Relaxed structures: Bi3Cu on amorphous ZrO2

The learned potential PET-MAD made the oxide and the electrode by melting and quenching. DFT then relaxed the atoms toward forces of 0.1 eV/Å.

A periodic stack of oxide and electrode (Bi31Cu10O84Zr42), relaxed in r2SCAN:
167
Lattice="10.5 0 0 0 10.5 0 0 0 27.8727" pbc="T T T"
Zr 6.387 8.65 0.169
Zr 7.662 2.02 0.444
Zr 3.803 0.207 0.466
Zr 3.433 3.588 0.653
O 0.014 5.499 0.719
O 6.856 0.159 0.911
O 7.062 3.984 1.015
O 1.553 2.826 1.216
O 5.631 6.845 1.169
Zr 9.587 7.114 1.179
O 9.445 2.962 1.399
O 4.64 9.128 1.415
O 1.994 10.452 1.396
O 7.838 8.445 1.733
O 4.388 1.816 1.798
O 2.073 7.722 1.829
O 10.102 0.302 1.96
O 3.748 5.034 2.04
Zr 3.952 7.406 2.352
O 8.468 5.893 2.53
O 7.488 1.853 2.634
Zr 8.15 10.21 2.561
Zr 0.519 2.142 2.771
Zr 7.986 3.916 2.891
Zr 1.321 9.181 3.027
O 10.058 7.995 3.108
Zr 5.495 1.502 3.59
O 5.884 3.609 3.841
O 3.257 8.889 3.769
O 6.423 10.218 3.76
O 2.196 3.164 3.861
O 9.793 3.36 3.91
Zr 3.733 4.632 4.029
O 1.169 0.642 4.087
O 4.902 6.502 4.114
O 2.326 6.022 4.327
Zr 8.699 6.884 4.291
O 8.966 10.325 4.483
O 3.896 0.931 4.777
O 7.917 4.887 4.802
O 7.338 7.941 5.309
O 1.122 8.781 5.368
O 6.51 1.635 5.587
Zr 2.468 2.208 5.623
O 10.048 6.221 5.553
Zr 3.305 9.571 5.682
Zr 7.225 10.204 5.747
O 4.046 3.527 5.768
Zr 0.02 0.08 5.907
Zr 6.514 3.765 5.944
Zr 9.886 4.012 5.888
Zr 5.433 7.202 5.904
Zr 1.568 6.563 6.005
O 0.33 2.146 6.086
O 5.319 9.327 6.272
O 3.406 7.541 6.405
O 1.269 4.649 6.56
O 2.148 0.393 6.672
O 5.876 5.502 6.744
O 8.262 3.485 6.901
O 8.839 10.318 6.961
Bi 8.368 1.899 9.488
Bi 0.063 7.891 9.576
Bi 7.452 8.942 9.622
Bi 1.259 0.659 9.798
Bi 4.378 10.217 9.979
Bi 5.314 2.923 10.091
Bi 3.092 7.116 10.094
Bi 2.033 3.839 10.216
Bi 9.304 4.846 10.215
Bi 6.216 6.129 10.345
Cu 10.088 2.502 11.54
Cu 1.456 8.649 11.74
Bi 8.564 10.45 12.055
Cu 3.042 10.484 12.31
Cu 0.667 0.445 12.357
Bi 5.526 9.913 13.065
Bi 5.515 3.432 13.185
Bi 1.55 3.324 13.346
Bi 5.513 6.715 13.516
Bi 2.214 6.493 13.646
Bi 9.094 7.109 13.632
Bi 8.639 3.234 13.757
Bi 1.507 9.511 14.386
Bi 3.682 1.434 14.643
Cu 10.249 5.103 14.916
Cu 7.597 5.388 15.086
Bi 8.174 0.307 15.21
Cu 7.28 7.818 15.609
Cu 9.681 8.691 15.91
Cu 1.039 6.968 16.108
Bi 5.147 9.268 16.521
Bi 6.062 3.955 16.777
Cu 9.157 6.464 16.803
Bi 2.92 5.053 16.922
Bi 10.438 4.005 17.303
Bi 10.284 0.694 17.436
Bi 7.158 1.139 17.942
Bi 3.392 7.661 18.345
Bi 7.314 8.136 18.382
Bi 0.184 8.191 18.369
Bi 7.833 5.129 18.789
O 0.55 3.775 20.944
O 1.915 6.683 20.972
O 4.927 3.949 21.402
O 3.422 9.653 21.396
O 8.028 2.47 21.48
O 9.356 6.712 21.474
O 7.375 8.998 21.545
Zr 0.426 5.585 21.755
O 9.764 0.453 21.852
Zr 7.553 0.363 22.013
O 5.712 1.127 22.074
Zr 9.95 2.586 22.082
Zr 3.054 7.825 22.097
O 2.819 2.286 22.438
Zr 6.577 3.726 22.389
Zr 3.866 0.593 22.686
Zr 8.035 7.466 22.735
Zr 3.437 4.171 22.764
O 4.25 6.388 22.837
O 9.557 4.315 23.042
O 7.036 5.603 22.983
O 1.575 8.482 23.328
O 1.718 5.338 23.354
Zr 0.182 10.144 23.483
O 9.321 8.715 23.721
O 5.113 4.109 23.923
O 7.529 0.281 24.046
O 10.142 1.748 24.019
O 6.419 8.061 24.033
O 4.16 9.251 24.004
O 2.073 0.287 24.146
O 7.413 2.93 24.261
Zr 5.478 6.399 24.588
O 4.632 1.276 24.663
O 8.708 6.595 24.719
O 2.88 3.625 24.875
Zr 8.643 4.598 24.883
Zr 5.913 9.849 25.058
Zr 2.512 8.715 25.228
O 3.443 6.868 25.317
Zr 8.703 1.34 25.477
Zr 2.433 1.766 25.497
Zr 1.838 5.526 25.458
Zr 5.467 2.979 25.627
O 10.199 10.121 25.557
O 6.713 4.946 25.706
O 0.93 7.45 25.703
O 0.009 4.768 25.766
Zr 9.299 8.149 25.869
O 7.556 9.241 26.288
O 6.721 1.649 26.475
O 5.733 7.199 26.511
O 8.801 3.207 26.578
O 0.856 1.909 26.688
O 2.328 10.133 26.744
O 4.981 9.808 26.832
O 3.757 1.959 27.077
O 4.917 4.219 27.239
O 2.159 4.531 27.251
O 9.074 0.852 27.459
O 8.21 6.827 27.511
Zr 0.142 3.766 27.663
Zr 6.463 5.598 27.692
Zr 0.431 0.041 27.752
O 10.203 8.657 27.805

A periodic stack of oxide and electrode (Bi31Cu10O84Zr42), relaxed in r2SCAN:
167
Lattice="10.5 0 0 0 10.5 0 0 0 27.517" pbc="T T T"
O 8.923 4.349 0.046
Zr 6.522 6.128 0.042
Zr 8.285 9.284 0.091
O 4.679 10.147 0.149
Zr 1.89 5.523 0.166
Zr 7.908 2.508 0.303
Zr 3.712 8.432 0.302
O 0.734 0.829 0.408
Zr 2.221 2.252 0.622
O 4.728 6.561 0.849
O 8.567 0.641 0.917
O 6.082 1.616 0.862
O 6.623 4.268 1.065
O 8.097 6.603 1.4
O 2.157 7.27 1.38
O 6.733 9.017 1.389
O 2.711 4.119 1.584
Zr 4.938 3.402 1.8
O 0.432 5.235 1.847
O 3.581 1.313 1.926
O 9.549 8.996 1.959
Zr 10.128 0.702 2.146
Zr 5.415 0.081 2.246
O 8.864 2.746 2.33
Zr 8.99 4.944 2.252
O 4.156 8.824 2.377
O 1.133 2.204 2.567
O 1.278 9.996 2.841
Zr 0.731 7.961 2.891
Zr 7.724 8.137 2.971
Zr 4.184 6.77 3.099
O 5.628 2.183 3.24
O 4.584 4.775 3.278
O 6.233 6.832 3.285
Zr 1.623 4.273 3.422
O 6.927 10.068 3.594
Zr 2.512 0.978 3.663
O 9.513 6.941 3.673
O 2.079 6.336 3.87
O 7.705 4.534 4.011
O 9.519 0.721 4.186
O 10.309 4.075 4.162
O 4.29 0.255 4.407
O 2.946 2.93 4.362
Zr 8.72 2.761 4.568
O 0.805 8.463 4.889
O 7.587 8.116 5.042
Zr 5.027 2.791 5.112
Zr 6.6 5.91 5.15
O 4.315 7.016 5.11
O 7.069 1.792 5.436
O 1.943 0.601 5.615
Zr 7.3 10.175 5.575
Zr 9.521 7.364 5.811
Zr 0.011 0.364 5.931
Zr 2.322 7.269 5.916
O 5.581 4.451 5.994
O 9.764 2.115 6.281
O 8.176 6.014 6.359
Zr 3.934 10.445 6.402
O 9.159 9.475 6.513
O 0.621 6.525 6.647
O 4.322 1.867 6.745
O 5.802 9.8 6.706
O 2.809 8.86 6.935
Bi 1.966 3.528 8.373
Bi 4.106 6.185 8.401
Bi 9.198 2.894 9.043
Bi 5.898 3.554 8.986
Cu 3.623 1.701 9.607
Bi 1.772 10.296 9.823
Bi 8.911 10.308 10.04
Bi 5.53 10.423 10.243
Cu 3.543 4.135 10.307
Bi 2.684 7.273 10.816
Bi 0.844 4.649 11.03
Cu 7.606 1.799 11.072
Bi 7.633 4.519 11.346
Cu 5.262 2.513 11.445
Bi 1.082 1.533 12.222
Bi 4.144 4.501 12.823
Bi 8.866 0.286 13.255
Bi 5.489 0.451 13.297
Cu 7.147 2.648 13.317
Bi 5.427 7.365 13.287
Bi 8.687 7.368 13.971
Bi 2.521 10.128 14.05
Bi 1.605 7.058 14.471
Bi 9.08 4.001 14.596
Bi 1.863 3.803 14.853
Bi 5.702 3.635 15.383
Cu 4.071 7.936 15.463
Cu 6.252 6.561 15.772
Cu 8.635 6.046 16.406
Bi 1.021 0.499 16.586
Cu 3.719 10.267 16.598
Cu 0.651 5.67 16.837
Bi 8.313 8.755 16.794
Bi 5.819 1.164 17.504
Bi 1.967 8.03 17.533
Bi 9.432 3.887 17.85
Bi 2.874 4.497 17.77
Bi 5.387 8.233 17.766
Bi 6.197 4.909 18.048
Bi 2.965 1.528 18.677
Bi 9.639 6.91 18.8
Zr 6.477 1.196 20.555
O 7.69 2.737 20.605
O 7.96 10.435 20.669
O 5.204 6.396 20.887
O 2.786 4.525 21.059
O 4.966 2.469 21.424
Zr 4.655 4.57 21.53
O 1.297 6.785 21.653
O 7.63 7.899 21.684
O 0.367 9.88 21.67
O 5.375 10.229 21.669
O 0.239 2.895 21.761
Zr 5.54 8.095 21.829
O 9.463 5.119 21.999
Zr 1.088 4.847 22.135
Zr 8.681 3.164 22.236
Zr 8.91 9.597 22.202
Zr 1.695 8.484 22.641
O 2.725 10.476 22.579
O 6.903 4.702 22.651
Zr 0.989 1.189 22.774
O 3.744 7.926 22.837
Zr 4.349 1.13 23.001
O 9.307 1.14 23.013
Zr 8.198 6.388 22.983
O 2.669 2.472 23.053
O 9.757 7.826 23.188
O 6.754 1.966 23.305
O 4.359 4.918 23.509
O 6.138 7.403 23.707
O 7.759 9.757 23.919
O 1.021 4.435 24.151
O 8.514 3.491 24.324
O 1.838 7.189 24.35
O 0.805 9.576 24.26
Zr 6.184 3.837 24.424
Zr 3.821 6.634 24.564
O 4.987 0.03 24.712
Zr 8.052 1.252 24.744
O 0.928 1.729 24.728
O 4.508 2.589 24.719
O 9.052 6.038 24.833
Zr 2.501 3.2 25.01
Zr 6.247 8.941 25.129
Zr 10.488 7.578 25.151
Zr 9.875 4.234 25.764
O 6.176 5.274 25.785
Zr 1.104 0.018 26.044
O 6.715 2.494 25.998
O 3.05 5.323 25.98
O 4.608 7.853 25.956
O 2.793 1.286 26.309
O 9.236 2.073 26.268
O 7.176 10.468 26.286
O 9.919 9.115 26.401
Zr 5.002 1.318 26.505
O 7.312 7.81 26.502
O 0.36 6.11 26.571
O 2.165 8.978 26.703
O 1.225 3.59 26.817
O 4.109 2.986 27.402

A periodic stack of oxide and electrode (Bi31Cu10O84Zr42), relaxed in r2SCAN:
167
Lattice="10.5 0 0 0 10.5 0 0 0 27.5507" pbc="T T T"
O 4.535 9.064 0.238
O 2.204 0.372 0.415
Zr 6.588 5.702 0.388
Zr 3.259 7.459 0.403
Zr 8.515 9.025 0.425
O 8.151 2.235 0.62
Zr 9.517 4.037 0.628
Zr 6.026 2.298 0.914
O 0.758 2.699 0.905
O 0.474 5.255 1.107
O 7.008 7.755 1.141
O 1.566 8.325 1.097
O 10.134 10.468 1.184
O 4.861 6.439 1.314
O 4.985 0.714 1.481
O 9.518 7.821 1.649
O 5.848 4.21 1.72
O 8.116 5.295 1.849
O 7.534 10.133 1.816
O 2.896 3.866 1.918
Zr 5.557 9.375 2.133
Zr 1.63 10.09 2.276
Zr 0.696 6.774 2.37
Zr 8.868 1.149 2.546
O 2.801 6.794 2.607
O 9.45 3.201 2.702
Zr 4.143 5.156 2.796
O 6.966 2.065 2.955
Zr 1.217 2.972 3.022
Zr 7.992 7.248 3.053
O 3.483 9.418 3.076
O 2.683 1.481 3.224
O 0.331 0.902 3.361
Zr 7.354 4.027 3.398
O 6.019 7.973 3.562
O 1.475 4.841 3.814
O 9.838 6.489 3.819
O 1.029 8.571 3.794
O 5.77 0.01 4.077
O 5.256 3.966 4.057
O 7.331 5.802 4.395
O 8.681 0.892 4.57
Zr 3.006 7.728 4.566
O 8.349 8.504 4.59
Zr 3.729 0.515 4.675
O 3.982 5.961 4.789
Zr 6.786 1.448 5.198
O 0.504 2.883 5.169
O 7.617 3.412 5.369
Zr 10.169 7.839 5.441
Zr 0.131 0.838 5.491
Zr 6.358 8.799 5.509
O 4.227 8.951 5.608
O 2.038 0.323 5.657
O 4.724 2.009 5.696
Zr 0.921 4.833 5.742
O 1.535 6.934 5.757
Zr 4.415 4.125 5.937
Zr 7.574 5.422 6.39
O 9.647 5.865 6.426
O 10.204 9.564 6.362
O 6.835 10.473 6.484
O 2.553 4.282 6.658
O 6.907 7.257 6.656
O 5.832 4.662 7.117
Bi 9.533 1.478 8.833
Bi 1.106 9.645 9.085
Bi 5.463 7.876 9.287
Bi 7.898 5.741 9.823
Cu 9.26 9.714 10.38
Bi 6.766 0.057 10.607
Bi 3.099 3.499 10.822
Bi 3.146 6.787 11.039
Bi 3.27 0.187 11.072
Bi 10.367 3.543 11.087
Bi 10.265 7.327 11.119
Bi 6.412 3.317 11.202
Cu 7.565 8.037 11.216
Cu 5.825 6.134 11.469
Cu 5.171 8.539 11.932
Bi 0.204 0.568 12.163
Cu 4.444 4.547 12.86
Cu 3.065 8.841 13.056
Bi 8.957 4.694 13.903
Bi 6.604 9.396 13.985
Bi 5.817 2.113 14.095
Bi 2.182 3.685 14.138
Bi 6.127 6.185 14.192
Bi 9.654 7.754 14.436
Bi 2.218 6.86 14.641
Bi 2.102 0.175 14.771
Cu 4.341 8.549 15.104
Bi 9.172 1.78 15.326
Cu 4.649 4.334 15.431
Cu 3.606 2.125 15.787
Cu 7.11 3.71 15.766
Bi 9.622 6.395 17.442
Bi 8.693 9.467 17.509
Bi 5.457 8.528 17.573
Bi 2.379 7.31 17.742
Bi 0.143 3.064 17.785
Bi 3.312 4.082 17.811
Bi 6.422 5.272 17.849
Bi 1.307 10.393 17.821
Bi 4.398 0.961 18.038
Bi 7.51 2.23 18.086
O 2.427 7.783 20.68
O 0.14 9.977 20.714
O 1.033 4.188 20.89
O 4.125 5.6 21.339
O 7.624 4.518 21.356
O 4.588 9.794 21.396
O 7.867 0.471 21.516
O 10.01 6.708 21.488
Zr 9.718 4.721 21.571
Zr 0.743 8.287 21.591
Zr 2.844 4.021 21.66
O 5.983 7.582 21.656
O 3.399 2.139 21.796
O 9.192 2.623 21.849
Zr 6.083 5.584 22.043
Zr 9.921 0.702 22.122
Zr 3.842 7.819 22.069
Zr 6.485 9.64 22.137
Zr 7.266 2.433 22.567
O 2.459 9.54 22.696
Zr 3.829 0.559 22.887
O 5.57 3.798 22.924
O 5.841 0.956 23.047
O 0.868 1.689 23.2
O 10.448 9.422 23.215
O 2.147 7.224 23.4
O 2.208 4.316 23.511
O 9.836 4.598 23.579
O 7.675 8.748 23.555
O 5.021 8.912 23.748
O 4.725 6.257 23.859
O 7.29 5.968 23.993
O 8.602 0.911 24.085
Zr 0.725 3.183 24.448
O 7.389 3.159 24.444
Zr 1.87 9.054 24.602
Zr 6.274 7.659 24.695
Zr 9.126 9.477 24.828
O 3.338 0.128 25.021
Zr 5.777 4.501 24.966
Zr 2.762 5.877 24.968
Zr 9.505 5.948 25.119
O 10.321 7.718 25.116
O 3.884 4.207 25.491
O 0.843 5.106 25.596
O 0.588 10.207 25.624
Zr 7.838 1.883 25.937
O 2.854 7.825 25.886
O 1.76 2.366 26.012
O 7.825 8.307 26.092
O 9.749 2.775 26.185
O 5.775 6.312 26.21
O 8.848 0.141 26.587
O 6.093 1.036 26.607
O 6.514 3.772 26.804
O 8.638 5.432 26.847
Zr 4.052 0.455 26.958
Zr 0.375 1.054 27.069
O 2.84 5.666 27.173
Zr 2.569 3.678 27.406
O 4.115 2.459 27.493
